Relaxed point defects in RbNa2Bi (Pmmn)

Each is one defect in a periodic cell, named by the atoms that it adds and removes. Nearby atoms may have rearranged, and its site needn't be the most stable one. Unless it was free, the lattice is the bulk crystal's, which may come from another functional.

One Rb vacancy (Bi16Na32Rb15), relaxed in r2SCAN+rVV10:
63
Lattice="0 0 14.6974 -10.9309 -7.4061 -7.3487 -21.8618 -29.6242 -14.6974" pbc="T T T"
Bi -25.958 -31.505 -12.629
Bi -20.495 -23.955 -12.636
Na -23.106 -29.71 -12.148
Na -23.106 -25.836 -12.148
Na -28.719 -33.163 -11.804
Na -17.761 -22.472 -11.838
Na -17.761 -18.261 -11.838
Na -20.495 -26.148 -10.301
Na -25.887 -29.422 -10.22
Na -20.495 -21.976 -10.137
Bi -23.205 -27.773 -9.518
Bi -17.777 -20.367 -9.377
Rb -23.176 -24.127 -8.02
Rb -17.815 -24.127 -8.02
Rb -12.311 -16.621 -8.041
Rb -12.311 -9.3 -8.041
Rb -25.957 -27.773 -6.713
Rb -20.495 -27.773 -6.694
Rb -15.116 -20.367 -6.641
Bi -25.964 -31.447 -5.28
Bi -15.027 -16.634 -5.28
Bi -9.565 -9.373 -5.287
Bi -20.495 -24.149 -5.133
Na -28.816 -33.242 -4.799
Na -17.757 -22.481 -4.55
Na -17.757 -18.252 -4.55
Na -23.203 -29.789 -4.455
Na -23.203 -25.757 -4.455
Na -12.299 -15.066 -4.489
Na -12.299 -10.855 -4.489
Na -9.565 -7.179 -2.952
Na -14.956 -18.717 -2.871
Na -25.981 -29.414 -2.774
Na -20.495 -22 -2.785
Na -15.01 -14.602 -2.774
Na -9.565 -11.351 -2.789
Na -20.495 -26.183 -2.438
Bi -17.729 -20.367 -2.162
Bi -6.855 -5.555 -2.169
Bi -23.311 -27.773 -1.988
Bi -12.283 -12.961 -2.029
Rb -17.749 -24.027 -0.692
Rb -17.749 -16.706 -0.692
Rb -12.245 -9.2 -0.671
Rb -6.884 -9.2 -0.671
Rb -4.103 -5.555 0.635
Rb -14.944 -12.961 0.708
Rb -9.565 -12.961 0.755
Bi -15.033 -16.693 2.068
Bi -9.565 -9.179 2.216
Na -12.303 -15.075 2.799
Na -12.303 -10.846 2.799
Na -6.857 -7.57 2.894
Na -15.104 -14.61 4.478
Na -15.05 -18.726 4.575
Na -9.565 -11.327 4.563
Na -4.079 -3.914 4.575
Na -9.565 -7.144 4.91
Bi -12.331 -12.961 5.187
Bi -6.749 -5.555 5.361
Rb -9.565 -12.961 8.002
Na -6.954 -7.492 9.898
Na -4.173 -3.905 11.827

One interstitial H atom (Bi12HNa24Rb12, charge +1), relaxed in r2SCAN+rVV10:
49
Lattice="0 7.4061 -7.3487 0 -7.4061 -7.3487 -16.3963 0 0" pbc="T T T"
Bi -15.027 -1.851 -12.609
Bi -9.57 -1.853 -12.572
Bi -4.089 -1.851 -12.56
Na -12.293 -0.217 -11.917
Na -6.832 -0.221 -11.885
Na -1.361 -0.218 -11.89
Na -9.551 -3.968 -10.172
Na -4.103 -3.962 -10.166
Na -15.028 -3.887 -10.152
Na -15.029 0.184 -10.151
Na -9.557 0.262 -10.171
Na -4.114 0.261 -10.168
Na -15.03 3.403 -10.116
Na -9.525 3.523 -10.146
Na -4.114 3.499 -10.112
Bi -12.307 1.872 -9.466
Bi -6.828 1.87 -9.447
Bi -1.345 1.852 -9.41
Rb -6.828 -1.851 -8.059
Rb -1.522 -1.853 -8.104
Rb -12.133 -1.849 -8.131
Rb -12.259 5.555 -8.019
Rb -6.829 5.554 -7.995
Rb -1.413 5.555 -7.98
Rb -15.003 -5.65 -6.663
Rb -9.531 -5.577 -6.68
Rb -4.132 -5.572 -6.665
Rb -14.999 1.949 -6.663
Rb -9.53 1.874 -6.681
Rb -4.133 1.867 -6.665
Bi -15.015 -1.848 -5.343
Bi -9.558 -1.849 -5.288
Bi -4.076 -1.852 -5.247
Na -12.191 -3.531 -4.584
Na -6.827 -3.49 -4.571
Na -12.191 -0.168 -4.58
Na -6.827 -0.212 -4.569
Na -12.297 3.921 -4.56
Na -1.431 -3.535 -4.531
Na -1.431 -0.171 -4.531
Na -6.831 3.926 -4.534
Na -1.362 3.916 -4.549
H -14.193 -1.855 -3.657
Na -9.532 0.181 -2.795
Na -4.123 0.205 -2.76
Na -15.03 0.298 -2.767
Bi -12.308 1.833 -2.112
Bi -6.828 1.834 -2.097
Bi -1.345 1.847 -2.064

One interstitial H atom (Bi12HNa24Rb12, atomic moments summing to 0.4 μB), relaxed in r2SCAN+rVV10:
49
Lattice="0 7.4061 -7.3487 0 -7.4061 -7.3487 -16.3963 0 0" pbc="T T T"
Bi -15.027 -1.863 -12.554
Bi -9.575 -1.853 -12.569
Bi -4.088 -1.855 -12.572
Na -12.341 -0.213 -11.856
Na -6.83 -0.216 -11.889
Na -1.315 -0.217 -11.857
Na -9.559 -3.953 -10.162
Na -4.1 -3.957 -10.166
Na -9.561 0.257 -10.172
Na -4.103 0.253 -10.172
Na -15.029 3.422 -10.143
Na -9.563 3.522 -10.143
Na -4.098 3.516 -10.142
Na -15.03 -3.774 -9.927
Na -15.031 0.005 -9.86
Bi -12.29 1.89 -9.463
Bi -1.372 1.883 -9.462
Bi -6.831 1.874 -9.449
Rb -12.166 -1.833 -8.089
Rb -1.495 -1.841 -8.089
Rb -6.832 -1.833 -8.037
Rb -12.311 5.556 -7.986
Rb -6.831 5.559 -8.005
Rb -1.348 5.551 -7.99
H -15.03 -1.634 -7.664
Rb -15.03 1.915 -6.677
Rb -9.561 1.877 -6.677
Rb -4.099 1.874 -6.677
Rb -15.029 -5.619 -6.621
Rb -9.568 -5.554 -6.639
Rb -4.094 -5.559 -6.641
Bi -15.029 -1.809 -5.455
Bi -9.554 -1.821 -5.254
Bi -4.108 -1.825 -5.254
Na -12.271 -3.457 -4.567
Na -1.398 -3.466 -4.568
Na -1.394 -0.178 -4.55
Na -6.832 -3.464 -4.545
Na -12.262 -0.175 -4.547
Na -6.83 -0.182 -4.542
Na -12.331 3.915 -4.506
Na -6.832 3.929 -4.522
Na -1.336 3.915 -4.509
Na -9.564 0.216 -2.774
Na -4.1 0.212 -2.779
Na -15.029 0.258 -2.77
Bi -12.297 1.844 -2.065
Bi -1.365 1.836 -2.068
Bi -6.831 1.852 -2.061

One interstitial H atom (Bi24HNa48Rb24, charge -1), relaxed in r2SCAN+rVV10:
97
Lattice="0 -14.8121 0 16.3963 0 0 0 -7.4061 14.6974" pbc="T T T"
Rb 1.369 -13.102 0.617
Rb 1.368 -5.392 0.64
Rb 6.808 -12.971 0.663
Rb 12.322 -12.971 0.664
Rb 6.818 -5.503 0.683
Rb 12.318 -5.501 0.683
Bi 1.367 -9.243 2.121
Bi 6.821 -9.236 2.097
Bi 12.308 -9.237 2.094
Bi 6.826 -1.832 2.15
Bi 12.305 -1.832 2.148
Bi 1.368 -1.843 2.421
Na 4.077 -10.896 2.812
Na 9.564 -10.871 2.808
Na 15.05 -10.896 2.81
Na 4.078 -7.586 2.799
Na 9.566 -7.595 2.794
Na 15.054 -7.586 2.795
Na 4.094 -15.032 2.905
Na 9.566 -15.008 2.85
Na 15.038 -15.031 2.907
Na 4.092 -3.466 2.921
Na 15.04 -3.462 2.921
Na 9.566 -3.447 2.859
Na 6.832 -14.568 4.58
Na 12.296 -14.569 4.578
Na 6.831 -11.31 4.556
Na 12.297 -11.311 4.555
Na 6.833 -7.172 4.571
Na 12.296 -7.173 4.571
Na 6.831 -3.928 4.587
Na 12.3 -3.927 4.588
Na 1.367 -14.512 4.677
Na 1.365 -11.227 4.682
Na 1.365 -7.273 4.694
Na 1.367 -3.996 4.679
Bi 4.123 -12.922 5.308
Bi 9.566 -12.934 5.281
Bi 15.006 -12.921 5.307
Bi 4.118 -5.577 5.313
Bi 15.012 -5.577 5.31
Bi 9.565 -5.548 5.282
Rb 4.18 -9.254 6.604
Rb 14.946 -9.251 6.602
Rb 4.044 -16.648 6.686
Rb 9.561 -16.645 6.681
Rb 15.082 -16.647 6.686
Rb 9.562 -9.247 6.654
Rb 6.829 -12.951 8.063
Rb 12.302 -12.953 8.063
Rb 1.371 -12.934 8.079
Rb 1.368 -5.556 8.076
Rb 6.818 -5.541 8.065
Rb 12.315 -5.541 8.065
Bi 1.366 -9.253 9.094
Bi 12.295 -9.251 9.405
Bi 6.832 -9.25 9.409
Bi 1.367 -16.643 9.517
Bi 6.836 -16.643 9.467
Bi 12.294 -16.643 9.466
Na 9.565 -18.294 10.134
Na 4.047 -10.885 10.08
Na 9.563 -10.87 10.131
Na 15.082 -10.88 10.088
Na 4.053 -7.638 10.084
Na 9.564 -7.63 10.126
Na 15.076 -7.638 10.085
Na 4.104 -18.274 10.162
Na 15.026 -18.273 10.162
Na 4.104 -15.029 10.196
Na 9.565 -15.025 10.173
Na 15.026 -15.028 10.192
Na 1.367 -18.879 11.854
Na 12.298 -18.751 11.887
Na 6.831 -18.748 11.888
Na 12.297 -14.551 11.926
Na 6.83 -14.55 11.926
Na 1.363 -14.427 11.87
Na 6.801 -11.262 11.889
Na 12.319 -11.263 11.885
Na 1.366 -7.526 11.945
Na 6.8 -7.217 11.877
Na 12.315 -7.22 11.877
Na 1.367 -10.991 11.962
Bi 15.019 -20.4 12.548
Bi 4.107 -20.398 12.55
Bi 9.562 -20.387 12.59
Bi 4.11 -12.912 12.585
Bi 9.563 -12.922 12.609
Bi 15.016 -12.914 12.582
H 1.364 -9.239 13.237
Rb 4.033 -16.662 13.99
Rb 9.562 -16.667 14.004
Rb 15.092 -16.662 13.988
Rb 9.563 -9.247 14.042
Rb 3.956 -9.251 14.124
Rb 15.171 -9.251 14.121

One interstitial Zn atom (Bi12Na24Rb12Zn, charge +2), relaxed in r2SCAN+rVV10:
49
Lattice="0 7.4061 -7.3487 0 -7.4061 -7.3487 -16.3963 0 0" pbc="T T T"
Bi -9.609 -1.748 -12.654
Bi -4.109 -1.757 -12.644
Bi -15.065 -1.5 -12.182
Na -6.85 -0.179 -11.88
Na -12.271 -0.091 -11.867
Na -1.47 -0.09 -11.881
Zn -15.082 0.831 -10.659
Na -9.517 -4.002 -10.371
Na -4.2 -3.995 -10.349
Na -9.552 0.246 -10.172
Na -4.101 3.465 -10.176
Na -15.067 3.788 -10.212
Na -4.174 0.222 -10.144
Na -9.616 3.487 -10.142
Na -15.048 -3.878 -10.006
Bi -12.655 1.833 -9.417
Bi -1.079 1.826 -9.418
Bi -6.858 1.847 -9.327
Na -15.014 -0.495 -8.262
Rb -11.942 -2.06 -8.183
Rb -1.736 -2.043 -8.183
Rb -6.87 -1.964 -8.106
Rb -6.852 5.616 -8.112
Rb -12.295 5.718 -8.044
Rb -1.438 5.711 -8.042
Rb -9.507 -5.576 -6.875
Rb -4.221 -5.577 -6.876
Rb -15.045 -5.539 -6.861
Rb -9.642 1.845 -6.627
Rb -4.07 1.847 -6.624
Rb -15.073 2.329 -6.404
Bi -15.055 -1.883 -5.53
Bi -9.589 -1.99 -5.297
Bi -4.128 -1.993 -5.306
Na -12.297 -0.271 -4.781
Na -1.414 -0.283 -4.767
Na -6.86 3.96 -4.753
Na -1.365 -3.547 -4.667
Na -6.859 -0.283 -4.746
Na -12.352 -3.523 -4.635
Na -6.868 -3.559 -4.507
Na -12.288 4.096 -4.523
Na -1.43 4.085 -4.511
Na -15.055 0.268 -3.101
Na -9.574 0.143 -2.942
Na -4.152 0.142 -2.949
Bi -6.862 1.814 -2.353
Bi -12.323 1.811 -2.349
Bi -1.391 1.806 -2.333

One interstitial Zn atom (Bi12Na24Rb12Zn, charge +1, atomic moments summing to 0.6 μB), relaxed in r2SCAN+rVV10:
49
Lattice="0 7.4061 -7.3487 0 -7.4061 -7.3487 -16.3963 0 0" pbc="T T T"
Bi -15.05 -1.823 -12.629
Bi -9.561 -1.81 -12.641
Bi -4.11 -1.841 -12.611
Na -12.304 0.008 -12.017
Na -6.801 -0.323 -11.741
Na -1.414 -0.333 -11.736
Na -15.108 -3.892 -10.179
Na -9.502 -3.872 -10.175
Na -4.106 -3.922 -10.201
Na -14.999 0.183 -10.092
Na -9.61 0.18 -10.093
Na -4.104 0.223 -10.109
Na -4.102 3.443 -10.084
Na -15.006 3.456 -10.074
Na -9.609 3.451 -10.086
Bi -6.862 1.822 -9.384
Bi -1.35 1.816 -9.379
Bi -12.305 1.814 -9.307
Rb -12.305 -1.892 -8.067
Rb -12.306 5.541 -8.1
Rb -6.8 -1.888 -8.006
Rb -1.408 -1.894 -8.006
Rb -6.802 5.556 -8.034
Rb -1.416 5.552 -8.027
Zn -12.302 -5.592 -7.204
Rb -4.106 -5.567 -6.665
Rb -15.031 1.815 -6.606
Rb -9.577 1.821 -6.61
Rb -4.109 1.824 -6.64
Rb -15.614 -5.576 -6.481
Rb -8.994 -5.561 -6.484
Bi -15.045 -1.936 -5.242
Bi -9.558 -1.928 -5.243
Bi -4.109 -1.899 -5.228
Na -12.302 -3.781 -4.659
Na -12.3 -0.481 -4.675
Na -6.827 3.879 -4.664
Na -1.399 3.871 -4.657
Na -12.296 4.141 -4.703
Na -6.827 -0.21 -4.64
Na -1.39 -0.222 -4.642
Na -6.798 -3.424 -4.378
Na -1.416 -3.433 -4.381
Na -15.104 0.144 -2.796
Na -9.504 0.17 -2.819
Na -4.109 0.179 -2.819
Bi -12.305 1.843 -2.488
Bi -1.388 1.832 -2.195
Bi -6.826 1.852 -2.197

One interstitial Zn atom (Bi24Na48Rb24Zn), relaxed in r2SCAN+rVV10:
97
Lattice="0 -14.8121 0 16.3963 0 0 0 -7.4061 14.6974" pbc="T T T"
Zn 4.093 -12.975 0.154
Rb 12.3 -12.95 0.68
Rb 1.44 -5.541 0.683
Rb 6.764 -5.541 0.683
Rb 12.299 -5.542 0.676
Rb 0.846 -12.95 0.834
Rb 7.344 -12.943 0.829
Bi 1.352 -9.27 2.094
Bi 6.846 -9.267 2.097
Bi 12.298 -9.228 2.112
Bi 12.301 -1.851 2.097
Bi 1.353 -1.826 2.084
Bi 6.846 -1.822 2.082
Na 4.097 -14.742 2.627
Na 4.102 -11.18 2.653
Na 4.098 -7.743 2.847
Na 9.559 -7.552 2.769
Na 15.034 -7.551 2.763
Na 9.562 -3.504 2.768
Na 15.033 -3.506 2.77
Na 9.589 -15.117 2.916
Na 15.023 -15.118 2.913
Na 9.579 -10.765 2.917
Na 15.018 -10.763 2.922
Na 4.1 -3.33 2.872
Na 1.357 -7.189 4.527
Na 6.841 -7.18 4.513
Na 1.358 -3.945 4.5
Na 6.842 -3.941 4.499
Na 1.427 -14.615 4.581
Na 6.769 -14.607 4.573
Na 12.301 -14.585 4.568
Na 1.422 -11.348 4.559
Na 6.777 -11.332 4.577
Na 12.296 -11.346 4.552
Na 12.296 -7.18 4.577
Na 12.297 -3.916 4.555
Bi 9.548 -12.958 5.237
Bi 15.048 -12.96 5.234
Bi 4.1 -5.553 5.206
Bi 9.561 -5.542 5.264
Bi 15.034 -5.546 5.262
Bi 4.1 -12.972 5.421
Rb 9.545 -16.66 6.645
Rb 15.045 -16.662 6.647
Rb 4.097 -16.624 6.613
Rb 4.1 -9.3 6.607
Rb 9.543 -9.253 6.649
Rb 15.046 -9.255 6.65
Rb 1.32 -12.955 8.033
Rb 6.881 -12.957 8.036
Rb 12.299 -12.947 8.011
Rb 1.421 -5.549 8.019
Rb 6.779 -5.549 8.019
Rb 12.301 -5.54 8.026
Bi 1.354 -16.623 9.404
Bi 6.844 -16.622 9.405
Bi 12.298 -16.631 9.403
Bi 1.352 -9.283 9.418
Bi 6.848 -9.283 9.418
Bi 12.298 -9.272 9.412
Na 4.099 -18.159 9.959
Na 4.1 -7.735 9.953
Na 9.568 -18.272 10.07
Na 15.026 -18.273 10.072
Na 9.569 -15.017 10.138
Na 15.026 -15.019 10.14
Na 4.101 -14.94 10.064
Na 4.098 -10.947 10.07
Na 9.563 -7.622 10.055
Na 15.033 -7.624 10.073
Na 9.569 -10.886 10.166
Na 15.027 -10.887 10.164
Na 1.314 -18.722 11.83
Na 6.885 -18.72 11.828
Na 12.296 -18.724 11.831
Na 12.297 -7.193 11.824
Na 1.371 -14.603 11.908
Na 6.826 -14.605 11.917
Na 12.296 -14.585 11.879
Na 1.372 -11.342 11.886
Na 6.828 -11.344 11.882
Na 12.298 -11.349 11.88
Na 1.328 -7.218 11.863
Na 6.874 -7.219 11.862
Bi 4.103 -20.354 12.159
Bi 9.595 -20.364 12.501
Bi 15.001 -20.362 12.506
Bi 4.099 -12.964 12.578
Bi 9.563 -12.969 12.611
Bi 15.032 -12.968 12.611
Rb 4.098 -16.686 14.042
Rb 9.597 -16.659 14.014
Rb 14.994 -16.657 14.011
Rb 4.097 -9.257 14.028
Rb 9.595 -9.269 14.003
Rb 14.998 -9.268 14.001

One interstitial O atom (Bi12Na24ORb12, charge -2), relaxed in r2SCAN+rVV10:
49
Lattice="0 7.4061 -7.3487 0 -7.4061 -7.3487 -16.3963 0 0" pbc="T T T"
Bi -14.964 -1.952 -12.644
Bi -9.537 -1.82 -12.629
Bi -4.085 -1.679 -12.518
Na -12.36 -0.22 -11.924
Na -1.304 0.108 -11.898
O -0.011 1.859 -11.86
Na -6.771 -0.112 -11.815
Na -15.294 0.471 -10.514
Na -15.27 3.224 -10.519
Na -15.086 -3.936 -10.249
Na -9.555 -3.909 -10.162
Na -3.983 -3.85 -10.196
Na -9.577 0.215 -10.15
Na -9.573 3.486 -10.127
Na -4.025 0.243 -9.885
Na -4.01 3.442 -9.863
Bi -12.263 1.843 -9.515
Bi -6.882 1.844 -9.312
Bi -1.557 1.836 -8.472
Rb -12.417 -1.809 -8.1
Rb -12.419 5.511 -8.115
Rb -1.239 5.626 -8.071
Rb -6.779 -1.884 -7.964
Rb -1.238 -1.933 -8.041
Rb -6.775 5.593 -7.986
Rb -15.101 -5.558 -6.747
Rb -9.586 -5.545 -6.657
Rb -3.949 -5.542 -6.732
Rb -14.786 1.85 -6.744
Rb -9.579 1.841 -6.634
Rb -4.459 1.847 -6.347
Bi -14.958 -1.748 -5.272
Bi -9.529 -1.879 -5.242
Bi -4.076 -2.018 -5.131
Na -1.348 -0.031 -5.007
Na -1.364 3.744 -5.014
Na -12.358 -3.489 -4.571
Na -12.279 3.925 -4.562
Na -1.3 -3.797 -4.528
Na -6.768 -3.6 -4.455
Na -12.271 -0.217 -4.541
Na -6.822 4.069 -4.481
Na -6.806 -0.36 -4.447
Na -15.084 0.252 -2.891
Na -9.556 0.216 -2.784
Na -3.981 0.167 -2.823
Bi -1.385 1.861 -2.261
Bi -6.771 1.867 -2.15
Bi -12.247 1.862 -2.112

One interstitial O atom (Bi12Na24ORb12, charge -1, atomic moments summing to 0.5 μB), loosely relaxed in r2SCAN+rVV10:
49
Lattice="0 7.4061 -7.3487 0 -7.4061 -7.3487 -16.3963 0 0" pbc="T T T"
Bi -14.984 -1.964 -12.614
Bi -9.551 -1.888 -12.636
Bi -4.084 -1.805 -12.601
Na -12.303 -0.256 -11.964
Na -1.273 -0.012 -11.983
Na -6.821 -0.217 -11.908
O -0.143 1.871 -11.477
Na -15.143 0.374 -10.447
Na -15.134 3.324 -10.44
Na -4.05 -3.894 -10.15
Na -9.576 0.203 -10.191
Na -9.569 3.482 -10.182
Na -15.029 -3.94 -10.112
Na -9.562 -3.917 -10.129
Na -4.082 0.191 -10.099
Na -4.076 3.477 -10.102
Bi -12.283 1.848 -9.552
Bi -6.848 1.837 -9.447
Bi -1.377 1.833 -9.28
Rb -12.379 -1.784 -8.064
Rb -12.376 5.494 -8.077
Rb -6.803 -1.85 -8.019
Rb -1.289 -1.831 -8.014
Rb -6.804 5.548 -8.041
Rb -1.301 5.521 -8.037
Rb -14.985 1.854 -6.752
Rb -4.083 -5.549 -6.666
Rb -9.577 1.847 -6.713
Rb -9.564 -5.549 -6.63
Rb -4.177 1.847 -6.583
Rb -15.126 -5.545 -6.518
Bi -9.547 -1.817 -5.265
Bi -4.077 -1.895 -5.218
Bi -14.978 -1.728 -5.241
Na -1.27 -3.667 -4.615
Na -12.303 -3.444 -4.614
Na -1.332 -0.185 -4.609
Na -1.345 3.917 -4.588
Na -6.815 -3.492 -4.533
Na -12.295 -0.161 -4.508
Na -6.821 -0.23 -4.529
Na -12.295 3.876 -4.518
Na -6.823 3.934 -4.537
Na -9.564 0.22 -2.774
Na -4.042 0.206 -2.785
Na -15.03 0.249 -2.748
Bi -6.804 1.857 -2.096
Bi -1.374 1.858 -2.056
Bi -12.268 1.862 -2.003

One interstitial O atom (Bi24Na48ORb24), relaxed in r2SCAN+rVV10:
97
Lattice="0 -14.8121 0 16.3963 0 0 0 -7.4061 14.6974" pbc="T T T"
Rb 6.821 -12.951 0.65
Rb 12.279 -12.957 0.622
Rb 1.352 -5.549 0.66
Rb 6.848 -5.544 0.665
Rb 12.349 -5.549 0.68
Rb 1.234 -12.959 0.83
Bi 6.851 -9.254 2.035
Bi 12.343 -9.31 2.038
Bi 1.397 -9.214 2.02
Bi 1.399 -1.885 2.02
Bi 6.848 -1.836 2.039
Bi 12.342 -1.795 2.04
Na 4.102 -15.024 2.726
Na 9.565 -15.006 2.723
Na 15.13 -14.864 2.694
Na 15.132 -11.066 2.694
Na 4.101 -10.876 2.722
Na 9.559 -10.9 2.745
Na 4.113 -7.619 2.723
Na 9.608 -7.642 2.723
Na 4.105 -3.482 2.731
Na 9.601 -3.45 2.737
Na 15.073 -7.716 2.768
Na 15.072 -3.402 2.771
O 16.161 -12.965 3.424
Na 1.301 -14.47 4.3
Na 1.307 -11.46 4.292
Na 6.822 -14.591 4.498
Na 12.246 -14.649 4.511
Na 6.821 -11.319 4.487
Na 12.247 -11.295 4.497
Na 1.41 -7.173 4.477
Na 6.842 -7.187 4.484
Na 12.332 -7.205 4.48
Na 1.407 -3.923 4.472
Na 6.846 -3.912 4.476
Na 12.332 -3.919 4.472
Bi 4.085 -12.959 5.179
Bi 9.556 -12.964 5.225
Bi 4.128 -5.554 5.2
Bi 9.592 -5.557 5.162
Bi 15.052 -5.559 5.17
Bi 14.994 -12.966 5.348
Rb 9.548 -16.681 6.647
Rb 4.056 -16.649 6.625
Rb 4.053 -9.277 6.626
Rb 9.548 -9.244 6.648
Rb 15.085 -16.743 6.655
Rb 15.087 -9.186 6.66
Rb 1.474 -12.955 8.025
Rb 6.815 -12.954 7.996
Rb 12.269 -12.955 8.003
Rb 1.391 -5.551 7.99
Rb 6.84 -5.552 7.968
Rb 12.3 -5.552 7.97
Bi 6.831 -16.662 9.423
Bi 12.304 -16.649 9.404
Bi 6.828 -9.251 9.424
Bi 12.304 -9.263 9.408
Bi 1.369 -16.673 9.465
Bi 1.373 -9.241 9.466
Na 4.098 -18.306 10.147
Na 9.561 -18.3 10.124
Na 9.56 -15.03 10.145
Na 15.039 -15.03 10.132
Na 9.56 -10.892 10.142
Na 15.042 -10.887 10.137
Na 4.098 -7.608 10.145
Na 9.561 -7.621 10.125
Na 15.033 -18.302 10.153
Na 4.101 -15.046 10.159
Na 4.102 -10.88 10.153
Na 15.036 -7.616 10.16
Na 1.369 -18.748 11.925
Na 6.835 -18.746 11.868
Na 12.294 -18.74 11.861
Na 1.365 -14.595 11.91
Na 6.831 -14.596 11.884
Na 12.301 -14.59 11.88
Na 1.369 -11.334 11.896
Na 6.832 -11.342 11.871
Na 12.297 -11.339 11.874
Na 1.368 -7.178 11.928
Na 6.826 -7.182 11.872
Na 12.296 -7.181 11.867
Bi 4.099 -20.368 12.614
Bi 9.565 -20.371 12.569
Bi 15.015 -20.365 12.596
Bi 4.103 -12.965 12.585
Bi 9.574 -12.966 12.599
Bi 15.026 -12.963 12.575
Rb 4.095 -16.678 13.972
Rb 9.569 -16.674 13.972
Rb 15.044 -16.664 13.98
Rb 4.095 -9.253 13.974
Rb 9.572 -9.257 13.97
Rb 15.044 -9.261 13.979

One interstitial Cu atom (Bi24CuNa48Rb24, charge +1), relaxed in r2SCAN+rVV10:
97
Lattice="0 -14.8121 0 16.3963 0 0 0 -7.4061 14.6974" pbc="T T T"
Rb 1.42 -12.866 0.629
Rb 12.069 -12.834 0.607
Rb 6.772 -12.938 0.668
Rb 1.313 -5.547 0.736
Rb 6.785 -5.526 0.698
Rb 12.316 -5.545 0.676
Bi 12.178 -1.856 1.972
Bi 6.83 -9.287 2.148
Bi 12.313 -9.287 2.119
Na 14.629 -14.771 2.182
Bi 1.394 -9.319 2.179
Bi 6.72 -1.757 2.171
Bi 1.281 -1.68 2.183
Na 9.507 -14.995 2.801
Na 15.082 -10.915 2.773
Na 15.029 -7.659 2.788
Na 4.103 -7.641 2.802
Na 9.562 -7.611 2.77
Na 4.05 -3.388 2.818
Na 9.494 -3.441 2.767
Na 9.555 -10.867 2.872
Na 14.966 -3.251 2.888
Na 4.155 -10.881 3.003
Na 3.864 -14.888 3.118
Cu 0.329 -14.732 3.807
Na 1.445 -11.741 4.432
Na 6.832 -4.016 4.435
Na 12.235 -3.967 4.435
Na 12.284 -14.712 4.512
Na 12.329 -11.403 4.506
Na 1.365 -7.152 4.506
Na 12.298 -7.225 4.538
Na 6.834 -14.5 4.582
Na 6.833 -7.256 4.602
Na 1.353 -3.849 4.641
Na 6.888 -11.285 4.682
Bi 15.117 -13.18 5.157
Bi 9.548 -5.558 5.206
Bi 4.088 -5.543 5.184
Bi 15.016 -5.535 5.182
Bi 9.638 -12.972 5.282
Bi 4.179 -12.934 5.586
Na 1.758 -15.017 6.139
Rb 14.864 -16.751 6.593
Rb 15.118 -9.224 6.619
Rb 4.578 -16.834 6.654
Rb 9.543 -16.678 6.669
Rb 4.024 -9.22 6.686
Rb 9.612 -9.242 6.674
Rb 12.337 -12.951 8.044
Rb 1.415 -5.504 7.995
Rb 6.844 -5.546 8.027
Rb 12.281 -5.537 7.978
Rb 6.994 -12.92 8.12
Rb 1.25 -12.632 8.254
Bi 1.398 -16.569 9.183
Bi 12.293 -16.642 9.429
Bi 6.841 -9.21 9.432
Bi 12.326 -9.224 9.438
Bi 6.884 -16.622 9.505
Bi 1.352 -9.134 9.542
Na 4.154 -14.874 9.969
Na 15.022 -18.263 10.114
Na 15.03 -15.026 10.068
Na 4.13 -10.836 10.141
Na 9.573 -7.585 10.127
Na 15.027 -7.501 10.147
Na 9.566 -18.284 10.151
Na 4.116 -18.151 10.152
Na 9.573 -15.014 10.181
Na 9.573 -10.835 10.177
Na 15.027 -10.758 10.224
Na 4.098 -7.562 10.162
Na 1.365 -18.657 11.781
Na 1.419 -14.592 11.796
Na 6.827 -7.127 11.842
Na 6.834 -18.686 11.902
Na 12.291 -18.719 11.855
Na 6.819 -14.589 11.935
Na 12.299 -14.589 11.887
Na 1.417 -11.304 11.936
Na 6.829 -11.306 11.88
Na 12.289 -11.339 11.888
Na 12.292 -7.182 11.924
Na 1.353 -7.089 11.928
Bi 4.083 -20.272 12.55
Bi 15.07 -12.979 12.534
Bi 9.542 -20.354 12.574
Bi 4.089 -12.944 12.602
Bi 9.552 -12.942 12.616
Bi 15.019 -20.297 12.661
Rb 15.009 -9.305 13.898
Rb 9.531 -16.651 14.028
Rb 15.029 -16.65 14.04
Rb 9.453 -9.242 13.998
Rb 4.102 -16.654 14.077
Rb 4.094 -9.148 14.052

One interstitial Cl atom (Bi12ClNa24Rb12, charge -1), relaxed in r2SCAN+rVV10:
49
Lattice="0 7.4061 -7.3487 0 -7.4061 -7.3487 -16.3963 0 0" pbc="T T T"
Bi -15.097 -1.674 -12.593
Bi -9.503 -1.679 -12.589
Bi -4.101 -1.714 -12.573
Na -6.832 -0.161 -11.714
Na -1.365 -0.159 -11.713
Na -12.297 -0.018 -11.731
Na -14.973 -3.896 -10.374
Na -9.624 -3.907 -10.366
Na -4.1 -3.911 -10.247
Na -9.626 0.243 -9.96
Na -14.972 0.251 -9.967
Na -4.101 0.254 -10.018
Na -4.099 3.461 -10.033
Na -14.972 3.513 -9.92
Na -9.623 3.509 -9.926
Bi -6.83 1.856 -9.211
Bi -1.373 1.857 -9.209
Bi -12.299 1.863 -8.981
Rb -6.857 -1.953 -8.052
Rb -1.345 -1.953 -8.052
Rb -6.839 5.648 -8.025
Rb -1.365 5.648 -8.026
Rb -12.299 -2.495 -7.948
Rb -12.302 6.221 -7.939
Rb -15.355 -5.557 -6.772
Rb -9.242 -5.561 -6.769
Rb -4.101 -5.573 -6.794
Rb -15.038 1.826 -6.457
Rb -9.563 1.829 -6.457
Rb -4.102 1.852 -6.513
Cl -12.298 -5.577 -6.267
Bi -4.1 -2.008 -5.265
Bi -15.093 -2.039 -5.242
Bi -9.503 -2.043 -5.245
Na -12.297 4.029 -5.115
Na -12.3 -0.384 -5.047
Na -6.829 -0.324 -4.687
Na -1.37 -0.324 -4.688
Na -6.836 4.003 -4.672
Na -1.369 4.006 -4.674
Na -12.3 -3.733 -4.384
Na -6.834 -3.572 -4.39
Na -1.367 -3.571 -4.389
Na -15.002 0.19 -3.013
Na -9.614 0.182 -3.016
Na -4.098 0.173 -2.921
Bi -12.303 1.846 -2.898
Bi -6.824 1.834 -2.34
Bi -1.379 1.838 -2.34
